Relaxed crystal structures

Sc4ZrN5 (Immm), relaxed in r2SCAN:
{"group": "Immm", "cell": {"a": 3.193, "b": 4.508, "c": 15.97}, "sites": [["Sc", "4i", 0, 0, 0.2013], ["Sc", "4i", 0, 0, 0.3977], ["Zr", "2a", 0, 0, 0], ["N", "2d", 0.5, 0, 0.5], ["N", "4j", 0.5, 0, 0.0994], ["N", "4j", 0.5, 0, 0.2999]]}

TiTaGe (P4/nmm), relaxed in r2SCAN:
{"group": "P4/nmm", "origin": 2, "cell": {"a": 3.771, "c": 7.192}, "sites": [["Ti", "2c", 0.25, 0.25, 0.3584], ["Ta", "2a", 0.75, 0.25, 0], ["Ge", "2c", 0.25, 0.25, 0.7209]]}

Sc2Ni2Ge (C2/c), relaxed in r2SCAN:
{"group": "C2/c", "cell": {"a": 8.767, "b": 5.07, "c": 7.252, "beta": 104.62}, "sites": [["Sc", "8f", 0.1511, 0.1461, 0.1505], ["Ni", "8f", 0.1332, 0.3651, 0.4974], ["Ge", "4e", 0, 0.6667, 0.25]]}
